Relaxed crystal structures

ErBiGeO5 (Pbca), relaxed in r2SCAN:
{"group": "Pbca", "cell": {"a": 5.308, "b": 15.243, "c": 10.955}, "sites": [["Er", "8c", 0.0109, 0.0531, 0.1413], ["Bi", "8c", 0.0424, 0.7369, 0.1461], ["Ge", "8c", 0.0069, 0.0958, 0.5971], ["O", "8c", 0.0619, 0.1984, 0.6692], ["O", "8c", 0.1456, 0.5211, 0.8081], ["O", "8c", 0.1904, 0.6242, 0.0266], ["O", "8c", 0.1976, 0.5618, 0.5414], ["O", "8c", 0.2498, 0.6508, 0.2648]]}

AgBi2O6 (P21/c), relaxed in r2SCAN:
{"group": "P2_1/n", "cell": {"a": 4.881, "b": 4.899, "c": 10.311, "beta": 92.41}, "sites": [["Ag", "2a", 0, 0, 0], ["Bi", "4e", 0.0003, 0.0189, 0.3333], ["O", "4e", 0.3065, 0.3063, 0.0015], ["O", "4e", 0.3092, 0.3237, 0.3304], ["O", "4e", 0.6996, 0.7203, 0.3234]]}

KSrBi2O6 (Pmc21), relaxed in r2SCAN:
{"group": "Pmc2_1", "cell": {"a": 8.466, "b": 5.957, "c": 5.972}, "sites": [["Sr", "2a", 0, 0.7516, 0.035], ["K", "2b", 0.5, 0.7593, 0.99], ["Bi", "4c", 0.2511, 0.2504, 0.0057], ["O", "2a", 0, 0.8152, 0.4878], ["O", "2b", 0.5, 0.6991, 0.5112], ["O", "4c", 0.1999, 0.4727, 0.2808], ["O", "4c", 0.26, 0.0362, 0.718]]}

K7Bi9O24 (Pm), no spin, relaxed in r2SCAN:
{"group": "Pm", "cell": {"a": 8.374, "b": 8.409, "c": 8.432, "beta": 90.07}, "sites": [["K", "1a", 0, 0, 0], ["K", "1a", 0.0013, 0, 0.5114], ["K", "1a", 0.4803, 0, 0.0005], ["K", "1a", 0.489, 0, 0.513], ["K", "1b", 0.0056, 0.5, 0.9933], ["K", "1b", 0.0091, 0.5, 0.5021], ["K", "1b", 0.4922, 0.5, 0.9932], ["Bi", "1b", 0.5466, 0.5, 0.4725], ["Bi", "2c", 0.2443, 0.2507, 0.2535], ["Bi", "2c", 0.2454, 0.2509, 0.7525], ["Bi", "2c", 0.7437, 0.2484, 0.754], ["Bi", "2c", 0.7472, 0.2441, 0.2473], ["O", "1a", 0.2262, 0, 0.7419], ["O", "1a", 0.2746, 0, 0.2658], ["O", "1a", 0.7027, 0, 0.2415], ["O", "1a", 0.7687, 0, 0.7539], ["O", "1b", 0.2138, 0.5, 0.2415], ["O", "1b", 0.2599, 0.5, 0.7676], ["O", "1b", 0.708, 0.5, 0.7171], ["O", "1b", 0.7505, 0.5, 0.2948], ["O", "2c", 0.2312, 0.2375, 0.0051], ["O", "2c", 0.2695, 0.2681, 0.5025], ["O", "2c", 0.4968, 0.2286, 0.7741], ["O", "2c", 0.4982, 0.2991, 0.251], ["O", "2c", 0.704, 0.2599, 0.4999], ["O", "2c", 0.7635, 0.2737, 0.0034], ["O", "2c", 0.9902, 0.2709, 0.7326], ["O", "2c", 0.9907, 0.2216, 0.276]]}

K7Bi9O24 (Pm), relaxed in r2SCAN:
{"group": "Pm", "cell": {"a": 8.374, "b": 8.408, "c": 8.434, "beta": 90.07}, "sites": [["K", "1a", 0, 0, 0], ["K", "1a", 0.0012, 0, 0.5116], ["K", "1a", 0.4806, 0, 0.0008], ["K", "1a", 0.4892, 0, 0.5134], ["K", "1b", 0.0057, 0.5, 0.9937], ["K", "1b", 0.0091, 0.5, 0.5025], ["K", "1b", 0.4924, 0.5, 0.9933], ["Bi", "1b", 0.5464, 0.5, 0.4724], ["Bi", "2c", 0.2444, 0.2507, 0.2538], ["Bi", "2c", 0.2456, 0.2509, 0.7528], ["Bi", "2c", 0.7439, 0.2484, 0.7543], ["Bi", "2c", 0.7474, 0.2441, 0.2476], ["O", "1a", 0.2266, 0, 0.7418], ["O", "1a", 0.2749, 0, 0.2665], ["O", "1a", 0.7028, 0, 0.2419], ["O", "1a", 0.7685, 0, 0.7541], ["O", "1b", 0.214, 0.5, 0.2415], ["O", "1b", 0.2595, 0.5, 0.7685], ["O", "1b", 0.7083, 0.5, 0.7178], ["O", "1b", 0.7506, 0.5, 0.2948], ["O", "2c", 0.2314, 0.237, 0.0055], ["O", "2c", 0.27, 0.2688, 0.5027], ["O", "2c", 0.4969, 0.2289, 0.7745], ["O", "2c", 0.4984, 0.2994, 0.2516], ["O", "2c", 0.7041, 0.2599, 0.5002], ["O", "2c", 0.7638, 0.2735, 0.0038], ["O", "2c", 0.9904, 0.2705, 0.7331], ["O", "2c", 0.9909, 0.2217, 0.2762]]}

NaSrBi2O6 (Pmc21), relaxed in r2SCAN:
{"group": "Pmc2_1", "cell": {"a": 8.323, "b": 5.838, "c": 5.905}, "sites": [["Sr", "2a", 0, 0.7397, 0.035], ["Na", "2b", 0.5, 0.7483, 0.9634], ["Bi", "4c", 0.2586, 0.2486, -0.0072], ["O", "2a", 0, 0.8307, 0.4726], ["O", "2b", 0.5, 0.6494, 0.5416], ["O", "4c", 0.1967, 0.4629, 0.2762], ["O", "4c", 0.2893, 0.062, 0.6804]]}

KCaBi2O6 (Pmc21), relaxed in r2SCAN:
{"group": "Pmc2_1", "cell": {"a": 8.411, "b": 5.811, "c": 5.936}, "sites": [["Ca", "2a", 0, 0.7483, 0.035], ["K", "2b", 0.5, 0.7592, 0.9511], ["Bi", "4c", 0.2468, 0.248, -0.0193], ["O", "2a", 0, 0.8451, 0.4408], ["O", "2b", 0.5, 0.6994, 0.487], ["O", "4c", 0.1831, 0.4557, 0.2704], ["O", "4c", 0.2606, 0.0609, 0.6696]]}

KCaBi2O6 (Pmc21), relaxed in PBEsol:
{"group": "Pmc2_1", "cell": {"a": 8.41, "b": 5.799, "c": 5.933}, "sites": [["Ca", "2a", 0, 0.7472, 0.035], ["K", "2b", 0.5, 0.7584, 0.9482], ["Bi", "4c", 0.2465, 0.2478, -0.0213], ["O", "2a", 0, 0.8498, 0.4352], ["O", "2b", 0.5, 0.6977, 0.4868], ["O", "4c", 0.1798, 0.4552, 0.2686], ["O", "4c", 0.2608, 0.0657, 0.6632]]}

NaSrBi2O6 (Pmc21), relaxed in PBEsol:
{"group": "Pmc2_1", "cell": {"a": 8.321, "b": 5.836, "c": 5.898}, "sites": [["Sr", "2a", 0, 0.7389, 0.035], ["Na", "2b", 0.5, 0.746, 0.9629], ["Bi", "4c", 0.2579, 0.2478, -0.0093], ["O", "2a", 0, 0.8346, 0.4681], ["O", "2b", 0.5, 0.6493, 0.5444], ["O", "4c", 0.1938, 0.4628, 0.274], ["O", "4c", 0.2882, 0.0667, 0.6735]]}

RbCaBi2O6 (Pmc21), relaxed in r2SCAN:
{"group": "Pmc2_1", "cell": {"a": 8.476, "b": 5.876, "c": 5.973}, "sites": [["Ca", "2a", 0, 0.7536, 0.035], ["Rb", "2b", 0.5, 0.7576, 0.9603], ["Bi", "4c", 0.2448, 0.2486, -0.0175], ["O", "2a", 0, 0.8363, 0.4446], ["O", "2b", 0.5, 0.7171, 0.4789], ["O", "4c", 0.1844, 0.4602, 0.2679], ["O", "4c", 0.2494, 0.0525, 0.6782]]}

KSrBi2O6 (Pmc21), relaxed in PBEsol:
{"group": "Pmc2_1", "cell": {"a": 8.463, "b": 5.939, "c": 5.969}, "sites": [["Sr", "2a", 0, 0.7498, 0.035], ["K", "2b", 0.5, 0.7594, 0.9802], ["Bi", "4c", 0.2509, 0.2502, -0.0006], ["O", "2a", 0, 0.822, 0.4767], ["O", "2b", 0.5, 0.6934, 0.5076], ["O", "4c", 0.1952, 0.4699, 0.2766], ["O", "4c", 0.2619, 0.043, 0.7048]]}

KSrBi2O6 (Pmn21), relaxed in r2SCAN:
{"group": "Pmn2_1", "cell": {"a": 8.424, "b": 6.003, "c": 5.937}, "sites": [["Sr", "2a", 0, 0.795, 0.993], ["K", "2a", 0, 0.2624, 0.5061], ["Bi", "4b", 0.2495, 0.7442, 0.5028], ["O", "2a", 0, 0.2272, 0.0554], ["O", "2a", 0, 0.7385, 0.4203], ["O", "4b", 0.2207, 0.0195, 0.7334], ["O", "4b", 0.2928, 0.4581, 0.2965]]}

KSrBi2O6 (R3), relaxed in r2SCAN:
{"group": "R3", "cell": {"a": 5.888, "c": 16.827}, "sites": [["K", "3a", 0, 0, 0.364], ["Sr", "3a", 0, 0, 0.6321], ["Bi", "3a", 0, 0, 0.1503], ["Bi", "3a", 0, 0, 0.8367], ["O", "9b", 0.3288, 0.0429, 0.2317], ["O", "9b", 0.6921, 0.9323, 0.7539]]}

KSrBi2O6 (P21/m), relaxed in r2SCAN:
{"group": "P2_1/m", "cell": {"a": 5.991, "b": 8.392, "c": 5.99, "beta": 89.78}, "sites": [["Sr", "2e", 0.0268, 0.25, 0.9969], ["K", "2e", 0.5147, 0.25, 0.5082], ["Bi", "2c", 0, 0, 0.5], ["Bi", "2b", 0.5, 0, 0], ["O", "2e", 0.471, 0.25, 0.0611], ["O", "2e", 1.0016, 0.25, 0.4243], ["O", "4f", 0.2579, 0.0336, 0.7425], ["O", "4f", 0.7839, 0.0376, 0.7852]]}
